Relaxed surfaces of SiZr2SSe (P4/nmm)

Miller indices refer to the conventional cell with roughly a = 3.6 Å, c = 14.0 Å. A slab's termination, or an adsorbate's site, needn't be the most stable one. Unless it was free, the lattice is the bulk crystal's, which may come from another functional.

A (001) slab (2 S, 2 Se, 2 Si and 4 Zr atoms), relaxed in r2SCAN with the first 5 atoms held:
10
Lattice="3.5957 0 0 0 3.5957 0 0 0 27.1739" pbc="T T F"
Se 2.697 2.697 6.266
Zr 0.899 0.899 7.398
Si 2.697 0.899 9.549
Si 0.899 2.697 9.549
Zr 2.697 2.697 11.67
Se 0.899 0.899 12.841
S 2.697 2.697 15.302
Zr 0.899 0.899 15.801
Zr 2.697 2.697 17.861
S 0.899 0.899 18.552

A (001) slab with H added as an adsorbate (1 H, 8 S, 8 Se, 8 Si and 16 Zr atoms), relaxed in r2SCAN with the first 20 atoms held:
41
Lattice="7.1914 0 0 0 7.1914 0 0 0 27.1739" pbc="T T F"
Se 2.697 2.697 6.266
Se 6.292 2.697 6.266
Se 2.697 6.292 6.266
Se 6.292 6.292 6.266
Zr 0.899 0.899 7.398
Zr 4.495 0.899 7.398
Zr 0.899 4.495 7.398
Zr 4.495 4.495 7.398
Si 2.697 0.899 9.549
Si 6.292 0.899 9.549
Si 0.899 2.697 9.549
Si 4.495 2.697 9.549
Si 2.697 4.495 9.549
Si 6.292 4.495 9.549
Si 0.899 6.292 9.549
Si 4.495 6.292 9.549
Zr 2.697 2.697 11.67
Zr 6.292 2.697 11.67
Zr 2.697 6.292 11.67
Zr 6.292 6.292 11.67
Se 0.898 0.898 12.845
Se 4.495 0.898 12.845
Se 0.898 4.495 12.845
Se 4.495 4.495 12.845
S 2.697 2.697 15.292
S 6.292 2.697 15.325
S 2.697 6.292 15.325
S 6.292 6.292 15.303
Zr 0.914 0.914 15.816
Zr 4.48 0.914 15.816
Zr 0.914 4.48 15.816
Zr 4.48 4.48 15.816
Zr 6.292 2.697 17.895
Zr 2.697 6.292 17.895
Zr 6.292 6.292 17.868
Zr 2.697 2.697 18.105
S 0.873 0.873 18.531
S 4.521 0.873 18.531
S 0.873 4.521 18.531
S 4.521 4.521 18.531
H 2.697 2.697 19.97

A (001) slab with H added as an adsorbate (1 H, 8 S, 8 Se, 8 Si and 16 Zr atoms), relaxed in r2SCAN with the first 20 atoms held:
41
Lattice="7.1914 0 0 0 7.1914 0 0 0 27.1739" pbc="T T F"
S 0.899 0.899 6.117
S 4.495 0.899 6.117
S 0.899 4.495 6.117
S 4.495 4.495 6.117
Zr 2.697 2.697 6.809
Zr 6.292 2.697 6.809
Zr 2.697 6.292 6.809
Zr 6.292 6.292 6.809
Zr 0.899 0.899 8.866
Zr 4.495 0.899 8.866
Zr 0.899 4.495 8.866
Zr 4.495 4.495 8.866
S 2.697 2.697 9.368
S 6.292 2.697 9.368
S 2.697 6.292 9.368
S 6.292 6.292 9.368
Se 0.899 0.899 11.825
Se 4.495 0.899 11.825
Se 0.899 4.495 11.825
Se 4.495 4.495 11.825
Zr 2.709 2.697 13.001
Zr 6.28 2.697 13.002
Zr 2.694 6.292 13.013
Zr 6.294 6.292 13.012
Si 0.899 2.697 14.99
Si 2.698 0.891 15.135
Si 6.285 0.89 15.135
Si 4.493 2.697 15.141
Si 2.698 4.503 15.135
Si 6.285 4.504 15.135
Si 0.897 6.292 15.133
Si 4.494 6.292 15.146
H 0.876 2.697 16.569
Zr 0.894 0.866 17.3
Zr 4.489 0.911 17.286
Zr 0.894 4.528 17.3
Zr 4.489 4.483 17.286
Se 2.699 6.292 18.449
Se 6.281 6.292 18.449
Se 2.704 2.697 18.481
Se 6.271 2.697 18.482

A (001) slab with CO added as an adsorbate (1 C, 1 O, 8 S, 8 Se, 8 Si and 16 Zr atoms), relaxed in r2SCAN with the first 20 atoms held:
42
Lattice="7.1914 0 0 0 7.1914 0 0 0 27.1739" pbc="T T F"
Se 2.697 2.697 6.266
Se 6.292 2.697 6.266
Se 2.697 6.292 6.266
Se 6.292 6.292 6.266
Zr 0.899 0.899 7.398
Zr 4.495 0.899 7.398
Zr 0.899 4.495 7.398
Zr 4.495 4.495 7.398
Si 2.697 0.899 9.549
Si 6.292 0.899 9.549
Si 0.899 2.697 9.549
Si 4.495 2.697 9.549
Si 2.697 4.495 9.549
Si 6.292 4.495 9.549
Si 0.899 6.292 9.549
Si 4.495 6.292 9.549
Zr 2.697 2.697 11.67
Zr 6.292 2.697 11.67
Zr 2.697 6.292 11.67
Zr 6.292 6.292 11.67
Se 0.899 0.899 12.838
Se 4.495 0.899 12.839
Se 0.899 4.495 12.838
Se 4.495 4.495 12.838
S 2.702 2.691 15.299
S 6.298 2.691 15.32
S 2.702 6.287 15.319
S 6.297 6.287 15.301
Zr 0.92 0.909 15.795
Zr 4.484 0.91 15.795
Zr 0.921 4.474 15.795
Zr 4.483 4.473 15.795
Zr 6.297 6.287 17.849
Zr 6.298 2.692 17.867
Zr 2.702 6.288 17.866
Zr 2.702 2.692 18.004
S 0.881 0.871 18.487
S 4.523 0.871 18.487
S 0.881 4.513 18.487
S 4.523 4.513 18.486
C 2.705 2.702 20.265
O 2.709 2.715 21.406

A (001) slab with CO added as an adsorbate (1 C, 1 O, 8 S, 8 Se, 8 Si and 16 Zr atoms), relaxed in r2SCAN with the first 20 atoms held:
42
Lattice="7.1914 0 0 0 7.1914 0 0 0 27.1739" pbc="T T F"
S 0.899 0.899 6.117
S 4.495 0.899 6.117
S 0.899 4.495 6.117
S 4.495 4.495 6.117
Zr 2.697 2.697 6.809
Zr 6.292 2.697 6.809
Zr 2.697 6.292 6.809
Zr 6.292 6.292 6.809
Zr 0.899 0.899 8.866
Zr 4.495 0.899 8.866
Zr 0.899 4.495 8.866
Zr 4.495 4.495 8.866
S 2.697 2.697 9.368
S 6.292 2.697 9.368
S 2.697 6.292 9.368
S 6.292 6.292 9.368
Se 0.899 0.899 11.825
Se 4.495 0.899 11.825
Se 0.899 4.495 11.825
Se 4.495 4.495 11.825
Zr 2.694 2.694 12.999
Zr 6.295 2.694 12.999
Zr 2.694 6.295 12.999
Zr 6.295 6.295 12.999
Si 2.695 0.899 15.133
Si 6.294 0.899 15.133
Si 0.899 2.695 15.133
Si 4.495 2.688 15.115
Si 2.689 4.495 15.115
Si 6.301 4.495 15.115
Si 0.899 6.294 15.133
Si 4.495 6.301 15.115
Zr 4.495 4.495 17.231
Zr 0.899 0.898 17.348
Zr 4.495 0.898 17.276
Zr 0.899 4.495 17.276
Se 2.732 2.732 18.407
Se 6.257 2.732 18.407
Se 2.732 6.257 18.407
Se 6.257 6.257 18.407
C 0.899 0.897 19.75
O 0.899 0.895 20.881
